Relaxed structures from a DFT study of interstitial H in amorphous In-Zn oxide (In:Zn = 5:1)

They can include metastable forms and reference structures, such as a clean host or a free molecule. Learned potentials proposed many of the starting structures, and made any amorphous part.

A periodic cell (HIn60O102Zn12, charge -1), relaxed in HSE06:
175
Lattice="13.3101 0 0 0 13.3101 0 0 0 13.3101" pbc="T T T"
O 12.541 5.472 0.012
O 1.893 4.778 0.095
O 4.339 7.255 0.076
O 12.068 12.673 0.13
In 5.494 2.094 0.226
In 2.579 8.779 0.225
In 12.746 10.552 0.344
O 6.639 0.343 0.419
In 10.005 2.468 0.523
O 2.848 12.62 0.488
O 0.374 2.003 0.705
In 8.097 5.121 0.736
Zn 11.178 6.722 0.812
In 5.758 8.695 0.827
O 7.968 8.777 0.8
O 9.603 11.997 0.918
O 3.519 2.154 0.952
In 0.044 3.98 1.199
In 3.528 5.633 1.262
O 1.147 9.994 1.339
In 1.896 0.876 1.447
O 8.33 3.216 1.422
O 4.005 9.59 1.581
H 5.75 3.989 1.737
In 9.47 10.095 1.691
O 9.543 6.114 1.859
In 8.006 13.079 1.857
O 5.89 3.073 2.019
O 11.375 3.442 1.983
O 6.707 5.996 2.048
In 2.982 11.323 2.098
In 11.314 12.787 2.092
O 9.902 1.028 2.178
O 2.523 7.332 2.199
O 11.835 10.798 2.337
O 7.726 11.169 2.601
O 12.038 6.706 2.652
In 8.011 7.556 2.746
O 1.234 12.459 2.709
O 0.981 4.78 2.856
O 6.075 8.646 2.945
O 4.077 4.761 3.043
In 3.929 2.682 3.156
O 9.664 8.735 3.187
O 1.81 1.906 3.344
In 7.688 2.823 3.325
In 10.784 5.027 3.3
In 0.792 6.834 3.307
In 0.327 10.453 3.433
O 4.504 11.859 3.493
O 7.362 0.802 3.625
In 3.856 8.453 3.558
O 12.169 0.409 3.77
In 10.99 2.13 3.8
O 2.375 10.04 3.84
In 5.936 5.511 3.924
In 6.29 10.605 3.956
In 5.166 0.429 4.229
O 9.431 3.554 4.221
O 13.184 8.584 4.226
In 11.231 8.009 4.328
In 0.846 0.179 4.489
In 0.94 3.492 4.507
O 12.201 3.782 4.603
O 6.411 3.679 4.693
O 7.566 6.788 4.677
O 4.718 6.891 4.878
O 9.661 11.786 4.988
O 10.723 6.076 5.14
O 1.808 6.637 5.136
O 4.726 9.616 5.209
O 13.133 11.591 5.245
O 6.378 12.324 5.347
In 3.312 11.142 5.398
In 8.255 0.027 5.542
O 10.112 1.123 5.457
O 2.747 3.671 5.546
O 2.56 13.042 5.542
Zn 6.187 8.021 5.745
O 7.209 9.748 5.822
In 11.36 12.671 5.773
O 0.626 1.809 5.937
In 3.486 5.549 6.038
O 10.024 8.473 6.035
O 4.773 1.406 6.053
Zn 9.367 2.967 6.204
Zn 11.891 4.851 6.306
In 8.936 6.582 6.268
In 2.748 1.686 6.408
In 9.151 10.348 6.371
O 7.814 1.801 6.708
In 6.011 2.892 6.651
In 1.572 7.991 6.672
O 1.972 10.069 6.733
Zn 13.223 10.417 6.899
O 5.178 4.712 7.148
O 8.365 4.73 7.109
In 6.237 11.102 7.14
O 12.897 8.343 7.154
O 10.985 3.354 7.26
Zn 12.507 1.924 7.42
O 7.166 7.336 7.425
O 11.266 10.774 7.418
O 8.157 12.025 7.432
O 3.228 7.013 7.461
O 4.33 11.813 7.524
O 11.924 0.1 7.621
O 13.302 5.145 7.609
In 10.931 8.698 7.996
O 10.723 6.547 8.161
O 3.118 1.442 8.367
O 9.027 9.515 8.444
In 6.503 5.606 8.492
In 2.546 10.976 8.533
Zn 7.793 1.391 8.633
O 5.867 1.789 8.734
In 9.796 4.629 8.657
In 12.895 6.779 8.802
In 4.614 0.1 8.924
O 0.427 10.913 8.933
O 0.21 2.197 9.111
Zn 13.025 3.986 9.188
In 7.304 8.457 9.216
O 6.562 10.411 9.206
In 11.948 12.046 9.179
O 1.366 7.909 9.265
In 3.497 7.538 9.422
O 3.777 9.587 9.409
In 8.55 11.388 9.503
O 8.7 2.876 9.616
O 8.31 5.674 9.806
O 5.645 7.215 9.827
O 8.544 0.16 9.886
O 11.993 8.489 9.929
O 2.834 12.501 9.933
In 1.885 1.416 9.961
O 11.158 3.816 9.997
Zn 4.974 2.775 10.183
O 5.795 4.507 10.177
O 13.148 5.495 10.526
O 10.568 10.999 10.472
In 10.236 1.885 10.621
In 0.593 9.315 10.551
O 11.532 0.231 10.731
O 5.551 12.626 10.662
O 3.142 6.175 10.941
In 4.924 10.597 10.851
O 3.283 2.554 11.002
O 8.534 8.579 10.979
In 7.634 3.959 11.092
In 10.585 8.892 11.365
Zn 8.62 6.692 11.472
In 7.255 0.187 11.671
O 1.26 0.551 11.696
O 6.441 2.237 11.694
In 5.088 5.948 11.715
O 8.249 11.544 11.718
In 11.322 4.873 11.763
O 0.264 10.919 11.782
In 1.253 6.08 11.889
In 2.127 12.001 11.935
O 3.127 10.212 12.015
O 10.462 6.857 12.188
In 10.224 12.324 12.174
O 11.508 2.658 12.348
O 1.028 8.07 12.318
O 5.934 9.545 12.272
O 9.305 0.983 12.384
In 12.765 1.036 12.371
O 9.316 4.184 12.424
O 7.127 5.814 12.357
Zn 7.8 9.796 12.373
Zn 3.035 3.356 12.678
O 4.697 4.399 13.166
O 10.91 9.624 13.258
